Relaxed surfaces of Ti2MoZn (Fm-3m)

Miller indices refer to the conventional cell with roughly a = 6.3 Å. A slab's termination, or an adsorbate's site, needn't be the most stable one. Unless it was free, the lattice is the bulk crystal's, which may come from another functional.

A (110) slab (4 Mo, 8 Ti and 4 Zn atoms), relaxed in r2SCAN:
16
Lattice="4.4405 0 0 0 6.2798 0 0 0 21.3607" pbc="T T F"
Ti 2.22 1.521 7.427
Zn 0 3.14 7.426
Ti 2.22 4.759 7.427
Mo 0 0 7.472
Ti 0 1.504 9.545
Mo 2.22 3.14 9.507
Ti 0 4.775 9.545
Zn 2.22 0 9.681
Zn 0 3.14 11.68
Ti 2.22 1.636 11.815
Ti 2.22 4.644 11.815
Mo 0 0 11.854
Zn 2.22 0 13.934
Ti 0 1.619 13.934
Mo 2.22 3.14 13.889
Ti 0 4.661 13.934

A (110) slab with CO added as an adsorbate (1 C, 8 Mo, 1 O, 16 Ti and 8 Zn atoms), relaxed in r2SCAN with the first 16 atoms held:
34
Lattice="4.4405 6.2798 0 -4.4405 6.2798 0 0 0 21.3607" pbc="T T F"
Mo 0 0 6.222
Zn 0 3.14 6.176
Ti -2.22 4.759 6.177
Ti 2.22 4.759 6.177
Mo 0 6.28 6.222
Ti -2.22 7.8 6.177
Ti 2.22 7.8 6.177
Zn 0 9.42 6.176
Ti 0 1.504 8.295
Mo -2.22 3.14 8.257
Mo 2.22 3.14 8.257
Ti 0 4.775 8.295
Ti 0 7.784 8.295
Ti 0 11.055 8.295
Zn -2.22 6.28 8.431
Zn 2.22 6.28 8.431
Zn 0.002 9.42 10.415
Zn 0 3.14 10.527
Ti -2.218 4.66 10.547
Ti 2.222 7.9 10.547
Ti 2.22 4.651 10.567
Mo -4.439 6.28 10.579
Mo 0.002 6.279 10.579
Ti -2.221 7.909 10.567
Ti 0.069 1.537 12.698
Mo 2.116 3.14 12.691
Ti 0.069 4.742 12.698
Zn -2.21 6.218 12.674
Zn 2.23 6.342 12.674
Ti -0.051 7.867 12.664
Ti -0.051 10.972 12.664
Mo -2.146 3.14 12.796
C 0.764 9.42 13.957
O -0.526 9.42 14.158

A (110) slab with CO added as an adsorbate (1 C, 8 Mo, 1 O, 16 Ti and 8 Zn atoms), relaxed in r2SCAN with the first 16 atoms held:
34
Lattice="4.4405 6.2798 0 -4.4405 6.2798 0 0 0 21.3607" pbc="T T F"
Mo 0 0 6.222
Zn 0 3.14 6.176
Ti -2.22 4.759 6.177
Ti 2.22 4.759 6.177
Mo 0 6.28 6.222
Ti -2.22 7.8 6.177
Ti 2.22 7.8 6.177
Zn 0 9.42 6.176
Ti 0 1.504 8.295
Mo -2.22 3.14 8.257
Mo 2.22 3.14 8.257
Ti 0 4.775 8.295
Ti 0 7.784 8.295
Ti 0 11.055 8.295
Zn -2.22 6.28 8.431
Zn 2.22 6.28 8.431
Zn 0.012 3.141 10.449
Zn 0.014 9.431 10.466
Ti -2.206 4.648 10.564
Ti 2.211 4.646 10.556
Mo 0.001 6.311 10.58
Ti -2.198 7.922 10.555
Ti 2.216 7.917 10.574
Mo -0.013 12.52 10.551
Zn -2.239 6.269 12.64
Ti 0.024 1.542 12.691
Ti 0.02 4.708 12.736
Zn 2.195 6.299 12.659
Ti -0.004 7.937 12.702
Mo -2.226 9.392 12.669
Ti -0.077 10.959 12.675
Mo 2.175 9.471 12.768
C -0.346 2.955 13.972
O -0.826 4.018 14.494
